Relaxed surfaces of Zr3Fe2Si3 (Cmcm)

Miller indices refer to the conventional cell with roughly a = 3.9 Å, b = 10.1 Å, c = 13.0 Å. A slab's termination, or an adsorbate's site, needn't be the most stable one. Unless it was free, the lattice is the bulk crystal's, which may come from another functional.

A (010) slab (16 Fe, 24 Si and 24 Zr atoms), relaxed in r2SCAN:
64
Lattice="7.6629 0 0 0 13.158 0 0 0 23.5779" pbc="T T F"
Zr 3.824 1.444 7.717
Zr 7.655 1.444 7.717
Zr 3.824 5.135 7.717
Zr 7.655 5.135 7.717
Si 1.895 7.13 7.785
Si 5.727 7.13 7.785
Si 1.895 12.608 7.785
Si 5.727 12.608 7.785
Zr 1.888 9.869 8.233
Zr 5.719 9.869 8.233
Si 1.912 3.29 8.48
Si 5.744 3.29 8.48
Fe 3.796 7.703 8.936
Fe 7.627 7.703 8.936
Fe 3.796 12.034 8.936
Fe 7.627 12.034 8.936
Fe 1.915 1.1 9.521
Fe 5.747 1.1 9.521
Fe 1.915 5.479 9.521
Fe 5.747 5.479 9.521
Si 3.809 9.869 10.139
Si 7.64 9.869 10.139
Zr 0.001 3.29 10.489
Zr 3.833 3.29 10.489
Si 3.82 0.557 10.66
Si 7.652 0.557 10.66
Si 3.82 6.022 10.66
Si 7.652 6.022 10.66
Zr 1.896 8.083 10.988
Zr 5.728 8.083 10.988
Zr 1.896 11.654 10.988
Zr 5.728 11.654 10.988
Zr 1.894 1.504 12.59
Zr 5.725 1.504 12.59
Zr 1.894 5.075 12.59
Zr 5.725 5.075 12.59
Si 3.801 7.136 12.917
Si 7.632 7.136 12.917
Si 3.801 12.601 12.917
Si 7.632 12.601 12.917
Zr 3.789 9.869 13.089
Zr 7.62 9.869 13.089
Si 3.813 3.29 13.439
Si 7.644 3.29 13.439
Fe 1.874 7.679 14.057
Fe 5.706 7.679 14.057
Fe 1.874 12.058 14.057
Fe 5.706 12.058 14.057
Fe 3.825 1.124 14.641
Fe 7.657 1.124 14.641
Fe 3.825 5.455 14.641
Fe 7.657 5.455 14.641
Si 1.878 9.869 15.098
Si 5.709 9.869 15.098
Zr 1.902 3.29 15.345
Zr 5.734 3.29 15.345
Si 1.895 0.551 15.792
Si 5.726 0.551 15.792
Si 1.895 6.029 15.792
Si 5.726 6.029 15.792
Zr 3.797 8.023 15.861
Zr 7.629 8.023 15.861
Zr 3.797 11.714 15.861
Zr 7.629 11.714 15.861

A (010) slab with H added as an adsorbate (16 Fe, 1 H, 24 Si and 24 Zr atoms, net moment 0.4 μB), relaxed in r2SCAN with the first 32 atoms held:
65
Lattice="7.6629 0 0 0 13.158 0 0 0 23.5779" pbc="T T F"
Zr 3.824 1.444 6.467
Zr 7.655 1.444 6.467
Zr 3.824 5.135 6.467
Zr 7.655 5.135 6.467
Si 1.895 7.13 6.535
Si 5.727 7.13 6.535
Si 1.895 12.608 6.535
Si 5.727 12.608 6.535
Zr 1.888 9.869 6.983
Zr 5.719 9.869 6.983
Si 1.912 3.29 7.23
Si 5.744 3.29 7.23
Fe 3.796 7.703 7.686
Fe 7.627 7.703 7.686
Fe 3.796 12.034 7.686
Fe 7.627 12.034 7.686
Fe 1.915 1.1 8.271
Fe 5.747 1.1 8.271
Fe 1.915 5.479 8.271
Fe 5.747 5.479 8.271
Si 3.809 9.869 8.889
Si 7.64 9.869 8.889
Zr 0.001 3.29 9.239
Zr 3.833 3.29 9.239
Si 3.82 0.557 9.41
Si 7.652 0.557 9.41
Si 3.82 6.022 9.41
Si 7.652 6.022 9.41
Zr 1.896 8.083 9.738
Zr 5.728 8.083 9.738
Zr 1.896 11.654 9.738
Zr 5.728 11.654 9.738
Zr 1.892 1.504 11.344
Zr 5.725 1.505 11.344
Zr 1.892 5.075 11.344
Zr 5.725 5.073 11.343
Si 3.797 7.134 11.679
Si 7.631 7.132 11.665
Si 3.797 12.603 11.679
Si 7.631 12.605 11.666
Zr 3.795 9.868 11.785
Zr 7.627 9.868 11.835
Si 3.811 3.289 12.204
Si 7.643 3.289 12.199
Fe 1.863 7.673 12.815
Fe 5.707 7.674 12.806
Fe 1.863 12.063 12.815
Fe 5.707 12.062 12.806
Fe 3.831 1.119 13.415
Fe 7.658 1.119 13.403
Fe 3.83 5.459 13.416
Fe 7.658 5.46 13.404
Si 1.932 9.868 13.755
Si 5.666 9.868 13.759
Zr 1.897 3.29 14.11
Zr 5.731 3.29 14.107
Si 1.877 0.516 14.57
Si 5.753 0.511 14.564
Si 1.877 6.063 14.571
Si 5.753 6.068 14.564
Zr 3.804 8.042 14.619
Zr 3.804 11.695 14.619
Zr 7.635 8.193 14.708
Zr 7.635 11.544 14.707
H 7.645 9.869 15.96

A (010) slab with H added as an adsorbate (16 Fe, 1 H, 24 Si and 24 Zr atoms, net moment 0.3 μB), relaxed in r2SCAN with the first 32 atoms held:
65
Lattice="7.6629 0 0 0 13.158 0 0 0 23.5779" pbc="T T F"
Zr 3.824 1.444 6.467
Zr 7.655 1.444 6.467
Zr 3.824 5.135 6.467
Zr 7.655 5.135 6.467
Si 1.895 7.13 6.535
Si 5.727 7.13 6.535
Si 1.895 12.608 6.535
Si 5.727 12.608 6.535
Zr 1.888 9.869 6.983
Zr 5.719 9.869 6.983
Si 1.912 3.29 7.23
Si 5.744 3.29 7.23
Fe 3.796 7.703 7.686
Fe 7.627 7.703 7.686
Fe 3.796 12.034 7.686
Fe 7.627 12.034 7.686
Fe 1.915 1.1 8.271
Fe 5.747 1.1 8.271
Fe 1.915 5.479 8.271
Fe 5.747 5.479 8.271
Si 3.809 9.869 8.889
Si 7.64 9.869 8.889
Zr 0.001 3.29 9.239
Zr 3.833 3.29 9.239
Si 3.82 0.557 9.41
Si 7.652 0.557 9.41
Si 3.82 6.022 9.41
Si 7.652 6.022 9.41
Zr 1.896 8.083 9.738
Zr 5.728 8.083 9.738
Zr 1.896 11.654 9.738
Zr 5.728 11.654 9.738
Zr 1.891 1.496 11.338
Zr 5.733 1.495 11.343
Zr 1.881 5.083 11.339
Zr 5.742 5.085 11.338
Si 3.8 7.141 11.658
Si 7.633 7.139 11.664
Si 3.798 12.611 11.68
Si 7.634 12.593 11.668
Zr 3.785 9.87 11.831
Zr 7.614 9.861 11.831
Si 3.821 3.305 12.099
Si 7.651 3.279 12.238
Fe 1.875 7.67 12.806
Fe 5.705 7.673 12.801
Fe 1.879 12.062 12.817
Fe 5.702 12.061 12.811
Fe 0.001 1.108 13.407
Fe 3.822 5.458 13.36
Fe 7.653 5.456 13.375
Fe 3.836 1.167 13.508
Si 1.879 9.852 13.832
Si 5.699 9.852 13.835
Zr 1.985 3.26 14.114
Zr 5.672 3.266 14.112
Si 1.888 6.002 14.522
Si 5.725 6.007 14.518
Si 1.855 0.477 14.602
Si 5.773 0.477 14.578
Zr 3.793 8.005 14.601
Zr 7.626 8.013 14.598
Zr 7.63 11.645 14.627
Zr 3.796 11.683 14.628
H 3.826 2.514 14.662
